Relaxed structures: P212121 As2O5(100) on P-4m2 Ga2AsP(001) [zincblende (100)]

2 cells of As2O5(100) on 10 of Ga2AsP(001), with [011] along [1-30]; the film is strained by +3.2% and +1.1% in the plane and −1.4% along its normal. The learned potential PET-MAD placed the film on the substrate, for up to three pairs of terminations. DFT then relaxed up to 6 Å on each side of the interface, with the rest of the substrate held and the rest of the film rigid, and the same atoms of each slab alone.

The interface (As104Ga80O160P40), relaxed in r2SCAN+rVV10:
384
Lattice="-3.9122 11.7367 0 -11.7367 -3.9122 0 0 0 56" pbc="T T F"
Ga -7.827 -1.956 7.448
Ga -11.739 1.956 7.448
Ga -3.915 1.956 7.448
Ga -7.827 5.868 7.448
Ga -3.915 9.78 7.448
P -10.009 -1.953 7.565
P -9.558 1.958 7.562
P -6.097 1.96 7.565
P -1.734 1.958 7.562
P -13.47 5.87 7.562
P -10.009 5.872 7.565
P -5.646 5.87 7.562
P -2.185 5.872 7.565
P -9.558 9.783 7.562
P -6.097 9.784 7.565
Ga -9.785 0.001 8.994
Ga -5.87 0.002 8.991
Ga -1.961 0.001 8.994
Ga -13.697 3.914 8.994
Ga -9.782 3.914 8.991
Ga -5.873 3.914 8.994
Ga -1.958 3.914 8.991
Ga -13.694 7.826 8.991
Ga -9.785 7.826 8.994
Ga -5.87 7.826 8.991
As -11.739 -0.002 10.455
As -7.828 0.003 10.454
As -3.914 -0.002 10.455
As -0.003 0.002 10.454
As -11.74 3.915 10.454
As -7.827 3.91 10.455
As -3.916 3.915 10.454
As -11.739 7.822 10.455
As -7.828 7.827 10.454
As -3.914 7.822 10.455
Ga -11.737 -1.956 11.878
Ga -7.824 -1.956 11.878
Ga -11.737 1.956 11.878
Ga -7.824 1.956 11.878
Ga -3.912 1.956 11.878
Ga -11.737 5.868 11.878
Ga -7.824 5.868 11.878
Ga -3.912 5.868 11.878
Ga -7.824 9.781 11.878
Ga -3.912 9.781 11.878
P -9.781 -1.956 13.22
P -5.868 -1.956 13.22
P -9.781 1.956 13.22
P -5.868 1.956 13.22
P -1.956 1.956 13.22
P -13.693 5.868 13.22
P -9.781 5.868 13.22
P -5.868 5.868 13.22
P -1.956 5.868 13.22
P -5.868 9.781 13.22
Ga -9.781 0 14.561
Ga -5.868 0 14.561
Ga -1.956 0 14.561
Ga -13.693 3.912 14.561
Ga -9.781 3.912 14.561
Ga -5.868 3.912 14.561
Ga -1.956 3.912 14.561
Ga -13.693 7.824 14.561
Ga -9.781 7.824 14.561
Ga -5.868 7.824 14.561
As -11.737 0 16
As -7.824 0 16
As -3.912 0 16
As 0 0 16
As -11.737 3.912 16
As -7.824 3.912 16
As -3.912 3.912 16
As -11.737 7.824 16
As -7.824 7.824 16
As -3.912 7.824 16
Ga -11.737 -1.956 17.439
Ga -7.824 -1.956 17.439
Ga -11.737 1.956 17.439
Ga -7.824 1.956 17.439
Ga -3.912 1.956 17.439
Ga -11.737 5.868 17.439
Ga -7.824 5.868 17.439
Ga -3.912 5.868 17.439
Ga -7.824 9.781 17.439
Ga -3.912 9.781 17.439
P -9.781 -1.956 18.781
P -5.868 -1.956 18.781
P -9.781 1.956 18.781
P -5.868 1.956 18.781
P -1.956 1.956 18.781
P -13.693 5.868 18.781
P -9.781 5.868 18.781
P -5.868 5.868 18.781
P -1.956 5.868 18.781
P -5.868 9.781 18.781
Ga -9.781 0 20.122
Ga -5.868 0 20.122
Ga -1.956 0 20.122
Ga -13.693 3.912 20.122
Ga -9.781 3.912 20.122
Ga -5.868 3.912 20.122
Ga -1.956 3.912 20.122
Ga -13.693 7.824 20.122
Ga -9.781 7.824 20.122
Ga -5.868 7.824 20.122
As -11.737 0 21.562
As -7.824 0 21.562
As -3.912 0 21.562
As 0 0 21.562
As -11.737 3.912 21.562
As -7.824 3.912 21.562
As -3.912 3.912 21.562
As -11.737 7.824 21.562
As -7.824 7.824 21.562
As -3.912 7.824 21.562
Ga -11.712 -1.953 23.033
Ga -7.796 -1.95 23.047
Ga -11.797 1.955 22.966
Ga -7.815 1.951 23.002
Ga -3.853 1.953 22.994
Ga -11.699 5.868 22.997
Ga -7.848 5.866 23.023
Ga -3.926 5.862 23.009
Ga -7.896 9.787 23.03
Ga -3.926 9.781 23.005
P -9.851 2.036 24.232
P -5.803 1.917 24.281
P -5.879 5.812 24.314
P -1.975 5.847 24.333
P -13.664 5.876 24.27
P -5.915 9.77 24.287
P -9.75 -1.928 24.399
P -1.924 1.936 24.382
P -9.793 5.882 24.381
P -5.895 -1.959 24.476
Ga -9.883 0.147 25.622
Ga -13.637 3.932 25.639
Ga -5.927 7.8 25.606
Ga -1.963 -0.074 25.725
Ga -5.907 3.835 25.664
Ga -9.801 3.909 25.716
Ga -13.629 7.754 25.715
Ga -5.687 0.06 25.788
Ga -1.994 3.912 25.755
Ga -9.808 7.775 25.859
As -7.837 0.941 26.835
As -3.924 8.07 26.933
As -7.846 3.425 27.122
As -7.752 7.423 27.136
Ga -11.6 -2.065 27.18
As -11.772 3.688 27.233
As -3.995 3.699 27.17
As -3.886 11.255 27.201
As -11.724 0.271 27.259
As -11.806 8.035 27.321
As -3.772 0.111 27.352
Ga -3.78 5.936 28.027
Ga -12.318 5.845 28.192
Ga -7.568 9.531 28.285
O -2.008 5.592 28.914
Ga -8.068 0.704 29.15
O -9.251 9.313 29.176
O -7.721 -1.017 29.759
O -13.409 6.137 29.774
O -4.124 6.715 29.848
O -6.253 9.07 29.786
O -9.732 0.997 29.992
O -6.837 1.796 30.086
As -0.961 2.011 30.199
As -8.759 5.888 30.159
As -6.213 -1.532 30.262
As -2.539 6.378 30.29
O -13.176 3.751 30.576
O -7.101 6.466 30.606
O -10.997 -1.432 30.691
O -5.251 -0.178 30.738
O -0.945 0.432 31.117
O -8.645 4.285 31.098
As -6.62 8.062 31.057
As -10.45 0.117 31.206
O -1.922 2.993 31.268
As -13.668 5.366 31.266
O -9.745 6.822 31.268
As -6.001 1.325 31.473
O -10.577 9.217 31.562
O -11.839 1 31.664
O -2.689 5.396 31.661
O -7.995 8.826 31.745
O -14.228 7.019 32.005
O -4.34 1.577 32.08
O -6.332 3.017 32.228
O -12.159 5.373 32.174
O -5.476 7.626 32.246
O -3.075 8.384 32.266
O -9.36 -0.345 32.423
As -4.05 11.447 32.427
As -7.927 3.575 32.453
As -1.61 4.261 32.525
As -9.482 8.124 32.505
O -6.904 0.372 32.582
O -8.918 2.193 32.705
O -5.073 10.118 32.738
O -11.088 7.722 33.337
O -3.213 3.838 33.383
O -12.331 -0.744 33.503
O -8.452 7.075 33.523
As -4.457 8.544 33.485
As -8.377 0.675 33.612
As -3.795 2.272 33.564
As -11.622 6.15 33.598
O -11.614 -3.169 33.724
O -13.068 1.716 33.719
O -7.723 4.63 33.742
O -9.256 9.55 33.669
O -2.481 1.23 33.89
O -10.309 5.123 33.93
O -3.988 6.871 34.18
O -7.974 -0.943 34.396
O -5.995 8.614 34.521
O -9.929 0.861 34.563
As -0.954 1.895 34.729
O -5.037 2.498 34.664
As -8.777 5.802 34.735
O -12.879 6.429 34.669
As -2.44 6.387 34.738
O -3.557 9.506 34.717
As -6.371 -1.433 34.756
O -7.497 1.702 34.785
O -5.419 -0.039 35.034
O -13.243 3.878 35.021
O -11.108 -1.634 35.539
O -7.195 6.191 35.539
As -10.545 -0.046 35.846
As -6.053 1.469 35.84
O -2.002 2.928 35.751
As -13.878 5.381 35.84
O -9.827 6.84 35.751
As -6.633 7.778 35.846
O -1.202 0.466 35.893
O -9.026 4.379 35.893
O -2.777 5.367 36.041
O -10.601 9.279 36.041
O -11.88 0.958 36.245
O -7.968 8.782 36.245
O -6.465 3.084 36.635
O -14.289 6.997 36.635
O -4.485 1.329 36.83
O -12.309 5.241 36.83
O -9.349 -0.389 36.988
As -8.049 3.592 37.022
As -1.694 4.188 37.001
O -5.437 7.436 36.988
As -9.519 8.101 37.001
As -4.137 11.416 37.022
O -6.903 0.47 37.069
O -2.991 8.294 37.069
O -9.018 2.211 37.331
O -5.106 10.036 37.331
O -3.292 3.789 37.825
O -11.117 7.702 37.825
O -12.399 -0.777 38.032
O -8.487 7.048 38.032
As -8.346 0.69 38.127
As -3.855 2.202 38.133
As -11.68 6.114 38.133
As -4.434 8.514 38.127
O -13.202 1.694 38.176
O -9.29 9.518 38.176
O -11.624 -3.209 38.325
O -7.711 4.615 38.325
O -2.52 1.199 38.531
O -10.345 5.111 38.531
O -7.935 -0.927 38.921
O -4.022 6.897 38.921
O -9.915 0.829 39.115
O -6.003 8.653 39.115
As -6.351 -1.434 39.311
O -7.492 1.695 39.349
As -0.969 1.882 39.288
O -5.053 2.55 39.272
As -8.794 5.794 39.288
As -2.439 6.39 39.311
O -12.877 6.463 39.272
O -3.58 9.52 39.349
O -5.382 -0.053 39.62
O -13.207 3.859 39.62
O -11.108 -1.634 40.111
O -7.195 6.191 40.111
O -2.002 2.928 40.323
O -9.827 6.84 40.323
As -10.545 -0.046 40.418
As -6.053 1.469 40.413
As -13.878 5.381 40.413
As -6.633 7.778 40.418
O -1.202 0.466 40.466
O -9.026 4.379 40.466
O -2.777 5.367 40.614
O -10.601 9.279 40.614
O -11.88 0.958 40.817
O -7.968 8.782 40.817
O -6.465 3.084 41.208
O -14.289 6.997 41.208
O -4.485 1.329 41.402
O -12.309 5.241 41.402
O -9.349 -0.389 41.56
O -6.903 0.47 41.641
As -8.049 3.592 41.595
As -1.694 4.188 41.574
O -5.437 7.436 41.56
As -9.519 8.101 41.574
O -2.991 8.294 41.641
As -4.137 11.416 41.595
O -9.018 2.211 41.904
O -5.106 10.036 41.904
O -3.292 3.789 42.398
O -11.117 7.702 42.398
O -12.396 -0.767 42.617
O -8.484 7.058 42.617
As -8.34 0.71 42.717
As -3.849 2.199 42.687
As -11.673 6.111 42.687
As -4.428 8.534 42.717
O -13.183 1.702 42.798
O -9.271 9.527 42.798
O -11.597 -3.2 42.879
O -7.684 4.625 42.879
O -2.499 1.195 43.011
O -10.323 5.107 43.011
O -7.903 -0.911 43.531
O -3.991 6.914 43.531
O -9.945 0.823 43.785
As -0.963 1.828 43.824
O -5.022 2.623 43.814
As -8.787 5.74 43.824
O -12.847 6.535 43.814
O -6.033 8.647 43.785
As -6.266 -1.278 43.854
O -7.492 1.755 43.873
As -2.354 6.547 43.854
O -3.58 9.58 43.873
O -5.347 0.109 44.117
O -13.171 4.021 44.117
O -11.157 -1.606 44.724
O -2.122 2.931 44.742
O -7.244 6.218 44.724
O -9.946 6.843 44.742
O -1.209 0.494 45.01
As -6.055 1.623 44.979
O -9.033 4.406 45.01
As -13.879 5.535 44.979
As -10.614 -0.032 45.078
As -6.702 7.792 45.078
O -6.403 -2.084 45.356
O -2.491 5.74 45.356
O -11.99 0.829 45.663
O -6.489 3.217 45.697
O -14.313 7.13 45.697
O -8.078 8.653 45.663
As -2.015 4.141 45.907
As -9.84 8.053 45.907
O -6.947 0.567 46.13
O -4.568 1.488 46.052
O -12.393 5.401 46.052
O -3.035 8.391 46.13
As -8.003 3.841 46.301
As -4.091 11.666 46.301
O -9.535 -0.244 46.361
O -3.743 4.113 46.449
O -5.622 7.581 46.361
O -11.568 8.025 46.449
O -8.932 2.378 46.583
O -5.02 10.203 46.583
As -8.294 0.829 47.22
As -4.382 8.653 47.22
As -4.193 2.648 47.287
As -12.018 6.56 47.287
O -11.64 -3.01 47.541
O -1.556 3.328 47.455
O -7.728 4.814 47.541
O -9.38 7.24 47.455
O -2.436 2.203 47.599
O -10.26 6.115 47.599
O -5.181 2.671 48.541
O -13.006 6.584 48.541

The interface (As104Ga80O160P40), relaxed in r2SCAN+rVV10:
384
Lattice="-3.9122 11.7367 0 -11.7367 -3.9122 0 0 0 56" pbc="T T F"
Ga -5.868 0.003 7.579
Ga -9.781 3.915 7.579
Ga -1.956 3.915 7.579
Ga -13.693 7.827 7.579
Ga -5.868 7.827 7.579
As -11.417 0.006 7.692
As -8.146 0.004 7.698
As -3.592 0.006 7.692
As -0.322 0.004 7.698
As -12.058 3.916 7.698
As -7.504 3.918 7.692
As -4.234 3.916 7.698
As -11.417 7.83 7.692
As -8.146 7.828 7.698
As -3.592 7.83 7.692
Ga -11.738 -1.951 9.22
Ga -7.823 -1.952 9.224
Ga -11.735 1.96 9.224
Ga -7.826 1.961 9.22
Ga -3.911 1.96 9.224
Ga -11.738 5.873 9.22
Ga -7.823 5.872 9.224
Ga -3.913 5.873 9.22
Ga -7.826 9.785 9.22
Ga -3.911 9.784 9.224
P -9.781 -1.963 10.597
P -5.866 -1.949 10.597
P -5.869 1.95 10.597
P -9.778 1.963 10.597
P -1.954 1.963 10.597
P -13.69 5.875 10.597
P -9.781 5.862 10.597
P -5.866 5.875 10.597
P -1.957 5.862 10.597
P -5.869 9.774 10.597
Ga -9.781 0 11.928
Ga -5.868 0 11.928
Ga -1.956 0 11.928
Ga -13.693 3.912 11.928
Ga -9.781 3.912 11.928
Ga -5.868 3.912 11.928
Ga -1.956 3.912 11.928
Ga -13.693 7.824 11.928
Ga -9.781 7.824 11.928
Ga -5.868 7.824 11.928
As -11.737 0 13.367
As -7.824 0 13.367
As -3.912 0 13.367
As 0 0 13.367
As -11.737 3.912 13.367
As -7.824 3.912 13.367
As -3.912 3.912 13.367
As -11.737 7.824 13.367
As -7.824 7.824 13.367
As -3.912 7.824 13.367
Ga -11.737 -1.956 14.806
Ga -7.824 -1.956 14.806
Ga -11.737 1.956 14.806
Ga -7.824 1.956 14.806
Ga -3.912 1.956 14.806
Ga -11.737 5.868 14.806
Ga -7.824 5.868 14.806
Ga -3.912 5.868 14.806
Ga -7.824 9.781 14.806
Ga -3.912 9.781 14.806
P -9.781 -1.956 16.148
P -5.868 -1.956 16.148
P -9.781 1.956 16.148
P -5.868 1.956 16.148
P -1.956 1.956 16.148
P -13.693 5.868 16.148
P -9.781 5.868 16.148
P -5.868 5.868 16.148
P -1.956 5.868 16.148
P -5.868 9.781 16.148
Ga -9.781 0 17.489
Ga -5.868 0 17.489
Ga -1.956 0 17.489
Ga -13.693 3.912 17.489
Ga -9.781 3.912 17.489
Ga -5.868 3.912 17.489
Ga -1.956 3.912 17.489
Ga -13.693 7.824 17.489
Ga -9.781 7.824 17.489
Ga -5.868 7.824 17.489
As -11.737 0 18.928
As -7.824 0 18.928
As -3.912 0 18.928
As 0 0 18.928
As -11.737 3.912 18.928
As -7.824 3.912 18.928
As -3.912 3.912 18.928
As -11.737 7.824 18.928
As -7.824 7.824 18.928
As -3.912 7.824 18.928
Ga -11.737 -1.956 20.367
Ga -7.824 -1.956 20.367
Ga -11.737 1.956 20.367
Ga -7.824 1.956 20.367
Ga -3.912 1.956 20.367
Ga -11.737 5.868 20.367
Ga -7.824 5.868 20.367
Ga -3.912 5.868 20.367
Ga -7.824 9.781 20.367
Ga -3.912 9.781 20.367
P -9.781 -1.956 21.709
P -5.868 -1.956 21.709
P -9.781 1.956 21.709
P -5.868 1.956 21.709
P -1.956 1.956 21.709
P -13.693 5.868 21.709
P -9.781 5.868 21.709
P -5.868 5.868 21.709
P -1.956 5.868 21.709
P -5.868 9.781 21.709
Ga -13.632 3.911 23.041
Ga -13.79 7.832 23.008
Ga -9.812 7.826 23.03
Ga -5.821 7.818 22.988
Ga -9.769 -0.009 23.066
Ga -5.878 0.004 23.089
Ga -1.968 0.007 23.084
Ga -9.739 3.92 23.064
Ga -5.895 3.909 23.104
Ga -1.965 3.897 23.065
As -7.778 7.776 24.338
As -11.85 7.978 24.347
As -3.872 7.712 24.407
As -11.74 -0.028 24.494
As -7.836 0.041 24.524
As -3.907 3.83 24.529
As -11.686 3.957 24.509
As -3.899 -0.058 24.562
As -0.028 0.025 24.572
As -7.847 3.944 24.591
Ga -11.795 6.066 25.772
Ga -3.885 9.635 25.849
Ga -11.692 1.928 25.938
Ga -7.81 9.614 25.883
Ga -7.87 -1.913 25.973
Ga -4.11 1.888 26.037
Ga -7.927 1.963 26.044
Ga -3.914 5.799 25.961
Ga -7.653 5.982 25.979
Ga -11.574 -1.896 26.093
P -9.81 6.919 26.887
P -9.797 9.17 27.123
P -5.861 9.145 27.223
Ga -13.538 3.813 27.311
P -1.938 5.552 27.339
P -13.657 6.008 27.261
P -5.981 1.706 27.362
P -1.944 1.744 27.449
P -9.87 2.274 27.403
P -5.753 5.971 27.406
P -9.72 -1.965 27.544
Ga -1.53 -0.489 27.594
Ga -10.241 0.181 28.201
Ga -5.817 3.828 28.247
O -3.989 11.523 28.863
O -7.551 3.773 29.077
Ga -10.25 6.907 29.08
O -1.798 1.881 29.189
O -11.56 0.526 29.622
O -4.468 3.47 29.693
O -9.941 5.184 29.714
O -11.929 7.219 29.867
As -0.539 0.908 30.01
O -9.04 8.039 29.984
As -7.026 0.382 30.055
As -3.176 8.249 30.072
As -8.407 4.693 30.153
O -11.192 -1.831 30.558
O -5.367 0.909 30.597
O -13.224 4.794 30.619
O -7.441 6.055 30.598
O -6.921 -1.228 30.981
As -4.89 2.521 30.988
O -3.177 6.68 31.006
As -11.867 -0.146 31.141
As -12.664 6.354 31.083
O -4.173 9.255 31.101
O -7.998 1.347 31.153
O -1.057 -0.02 31.345
As -8.181 7.557 31.348
O -8.828 3.732 31.481
O -14.067 7.262 31.479
O -6.237 3.347 31.639
O -12.492 1.537 31.792
O -6.521 7.795 31.953
O -10.377 -0.071 32.059
O -3.667 2.1 32.093
O -1.277 2.871 32.108
O -8.504 9.258 32.11
As -6.182 -1.917 32.334
O -11.579 5.915 32.313
As -2.303 5.954 32.274
As -3.856 10.54 32.325
As -7.733 2.644 32.398
O -9.083 6.605 32.457
O -3.314 4.612 32.581
O -11.088 8.437 32.567
O -9.326 2.249 33.247
O -5.458 10.14 33.157
As -2.697 3.057 33.344
O -14.558 5.549 33.343
O -6.698 1.593 33.399
As -5.986 8.548 33.416
O -11.408 -3.717 33.477
As -9.863 0.68 33.498
As -10.554 6.931 33.48
O -5.976 -0.848 33.611
O -13.788 3.088 33.568
O -7.498 4.074 33.555
O -4.666 7.519 33.75
O -8.555 -0.356 33.812
O -2.255 1.4 34.061
O -10.155 5.315 34.272
O -4.249 3.126 34.369
O -12.096 7.134 34.434
O -11.142 0.956 34.538
O -7.205 8.782 34.537
As -7.027 0.324 34.61
As -0.705 0.92 34.601
O -1.799 4.028 34.562
As -8.543 4.836 34.622
O -9.661 7.963 34.641
As -3.128 8.172 34.576
O -11.492 -1.6 34.884
O -7.594 6.232 34.89
O -5.452 0.72 35.402
O -13.276 4.633 35.402
O -8.083 1.37 35.614
O -4.171 9.194 35.614
As -12.135 -0.089 35.704
As -4.89 2.308 35.709
As -12.714 6.22 35.709
As -8.222 7.735 35.704
O -7.283 -1.092 35.756
O -3.371 6.733 35.756
O -1.033 -0.103 35.904
O -8.858 3.809 35.904
O -6.225 3.312 36.108
O -14.049 7.224 36.108
O -12.546 1.526 36.498
O -8.634 9.351 36.498
O -10.566 -0.23 36.693
O -6.654 7.595 36.693
As -6.306 -1.879 36.886
O -3.693 1.965 36.851
As -7.776 2.63 36.865
O -1.248 2.824 36.932
O -11.518 5.877 36.851
As -2.393 5.946 36.886
O -9.072 6.736 36.932
As -3.863 10.455 36.865
O -3.363 4.565 37.194
O -11.187 8.477 37.194
O -9.373 2.231 37.689
O -5.461 10.056 37.689
O -6.743 1.577 37.895
O -14.568 5.489 37.895
O -11.459 -3.776 38.039
As -9.937 0.644 37.997
As -2.69 3.044 37.991
O -7.547 4.048 38.039
As -10.515 6.956 37.991
As -6.024 8.468 37.997
O -5.968 -0.855 38.188
O -13.793 3.057 38.188
O -8.601 -0.359 38.394
O -4.689 7.465 38.394
O -2.279 1.427 38.784
O -10.104 5.339 38.784
O -4.26 3.183 38.978
O -12.084 7.095 38.978
O -11.134 0.992 39.136
O -7.222 8.817 39.136
As -7.05 0.324 39.151
As -0.696 0.92 39.174
O -1.836 4.049 39.212
As -8.52 4.832 39.174
O -9.661 7.961 39.212
As -3.138 8.148 39.151
O -11.463 -1.611 39.483
O -7.551 6.213 39.483
O -5.452 0.72 39.975
O -13.276 4.633 39.975
O -8.083 1.37 40.187
O -4.171 9.194 40.187
O -7.283 -1.092 40.329
As -12.135 -0.089 40.276
As -4.89 2.308 40.282
As -12.714 6.22 40.282
O -3.371 6.733 40.329
As -8.222 7.735 40.276
O -1.033 -0.103 40.477
O -8.858 3.809 40.477
O -6.225 3.312 40.681
O -14.049 7.224 40.681
O -12.546 1.526 41.071
O -8.634 9.351 41.071
O -10.566 -0.23 41.266
O -6.654 7.595 41.266
O -3.693 1.965 41.424
As -7.776 2.63 41.437
O -11.518 5.877 41.424
As -3.863 10.455 41.437
As -6.306 -1.879 41.458
O -1.248 2.824 41.505
As -2.393 5.946 41.458
O -9.072 6.736 41.505
O -3.363 4.565 41.767
O -11.187 8.477 41.767
O -9.373 2.231 42.261
O -5.461 10.056 42.261
O -6.74 1.587 42.481
O -14.565 5.499 42.481
As -9.93 0.641 42.55
As -2.684 3.064 42.581
As -10.509 6.976 42.581
As -6.017 8.465 42.55
O -11.44 -3.768 42.661
O -5.941 -0.846 42.743
O -13.765 3.067 42.743
O -7.528 4.056 42.661
O -8.58 -0.363 42.874
O -4.667 7.461 42.874
O -2.248 1.443 43.395
O -10.072 5.356 43.395
O -4.289 3.177 43.649
O -12.114 7.089 43.649
As -7.044 0.27 43.688
O -11.104 1.065 43.677
As -0.611 1.076 43.717
O -1.836 4.109 43.736
As -8.435 4.989 43.717
O -9.661 8.021 43.736
As -3.132 8.094 43.688
O -7.191 8.889 43.677
O -11.428 -1.449 43.98
O -7.516 6.375 43.98
O -5.501 0.748 44.588
O -8.203 1.373 44.605
O -13.325 4.66 44.588
O -4.291 9.197 44.605
As -12.136 0.065 44.842
As -8.224 7.889 44.842
O -7.29 -1.064 44.874
As -4.958 2.322 44.942
As -12.783 6.234 44.942
O -3.377 6.76 44.874
O -0.747 0.27 45.219
O -8.572 4.182 45.219
O -6.335 3.183 45.526
O -14.159 7.095 45.526
O -12.57 1.659 45.561
O -8.658 9.484 45.561
As -8.097 2.583 45.77
As -4.184 10.407 45.77
O -10.649 -0.07 45.915
O -6.737 7.755 45.915
O -1.291 2.921 45.993
O -9.116 6.833 45.993
As -6.26 -1.629 46.164
O -3.879 2.11 46.224
O -11.704 6.022 46.224
As -2.348 6.195 46.164
O -9.824 2.555 46.313
O -5.912 10.379 46.313
O -3.277 4.732 46.446
O -11.101 8.645 46.446
As -2.638 3.183 47.084
As -10.463 7.095 47.084
As -10.274 1.089 47.151
As -6.362 8.914 47.151
O -7.637 1.77 47.318
O -3.725 9.594 47.318
O -5.985 -0.656 47.405
O -13.809 3.256 47.405
O -8.517 0.644 47.462
O -4.605 8.469 47.462
O -11.262 1.113 48.404
O -7.35 8.938 48.404
